Trigonal Ba3Mg2Cu2As4 from first principles

Ba3Mg2Cu2As4 was modelled from Ca3Mg2Cu2As4 (P-3m1; itself a constructed crystal) by replacing Ca by Ba.

Structure relaxed by r2SCAN in the program VASP. Also run on that structure: the hybrid HSE06 (VASP). Relaxed separately: PBEsol (VASP) and the machine-learned potential SevenNet-l3i5.

Computing times, on virtual CPUs of a shared Intel Xeon server
Method | k-points | One run
r2SCAN (VASP) | 7×7×2 | not given
PBEsol (VASP) | 7×7×2 | not given
SCAN (GPAW) | 7×7×2 | 6.1 min on 8 CPUs
TASK (GPAW) | 7×7×2 | 4.2 min on 4 CPUs
HSE06 (VASP) | 4×4×1 | not given
HSE03 (VASP) | 4×4×1 | not given
SevenNet-l3i5 | n/a | under 1 s on 1 CPU
One run is the wall time to compute the 11-atom cell from scratch, at fixed geometry with those k-points, plus any analysis of its bands, orbitals and charges, which differs between methods.

Optical values are for the mean permittivity over polarisations, from direct transitions, broadened by 0.1 eV or more, and lack excitons, local fields and phonons. They have a k-mesh of their own (10×10×4), which can leave them a few per cent off. For HSE06 they come from the transitions of r2SCAN, all moved by the difference between the direct gaps, which can jump by a few tenths of an eV where that gap changes its k-point or its bands. The onset of absorption is not the band gap. In tests on known crystals, it was typically 23% too low in PBEsol and 8% too low in r2SCAN, but 9% too high with the hybrid HSE06. In tests on known crystals, the index and extinction at 193 nm were typically 0.1 off, and at times 0.6. A method whose gap is too narrow can find absorption in a crystal that is really transparent at that wavelength.

The crystal is trigonal (P-3m1). Its primitive cell in extended XYZ format, in Å:
11
Lattice="4.4045 0 0 -2.2023 3.8144 0 0 0 16.9637" pbc="T T T"
Mg 0 2.543 7.531
Mg 2.202 1.271 9.433
Ba 0 0 0
Ba 0 0 4.569
Ba 0 0 12.394
Cu 0 2.543 14.676
Cu 2.202 1.271 2.287
As 0 2.543 2.284
As 2.202 1.271 14.679
As 0 2.543 10.242
As 2.202 1.271 6.722

Property | r2SCAN | HSE06 | PBEsol | SevenNet-l3i5
Band gap (eV) | 0.40 | 0.83 | 0.15 | n/a
Formation energy (eV/atom) | −1.021 | n/a | −0.850 | −0.859
Volume per atom (Å³) | 25.91 | n/a | 25.14 | 26.55
Onset of strong absorption (10 per μm), in eV | 1.75 | 1.95 | 1.46 | n/a
Reflectance at 589 nm (%) | 39.7 | 35.4 | 42.4 | n/a
Refractive index at 589 nm | 3.86 | 3.85 | 3.58 | n/a
Extinction coefficient at 193 nm | 2.03 | 2.31 | 1.97 | n/a
Bulk modulus (GPa) | n/a | n/a | n/a | 49
Harmonic-mean electron mass (m_e) | 0.664 | n/a | n/a | n/a
Harmonic-mean hole mass (m_e) | 0.17 | n/a | n/a | n/a

In r2SCAN the gap is indirect; the valence edge is mainly Cu d and As p; the conduction edge is mainly Ba d and Cu p.

At 0 K, SevenNet-l3i5 finds no imaginary vibration in a supercell of 44 atoms.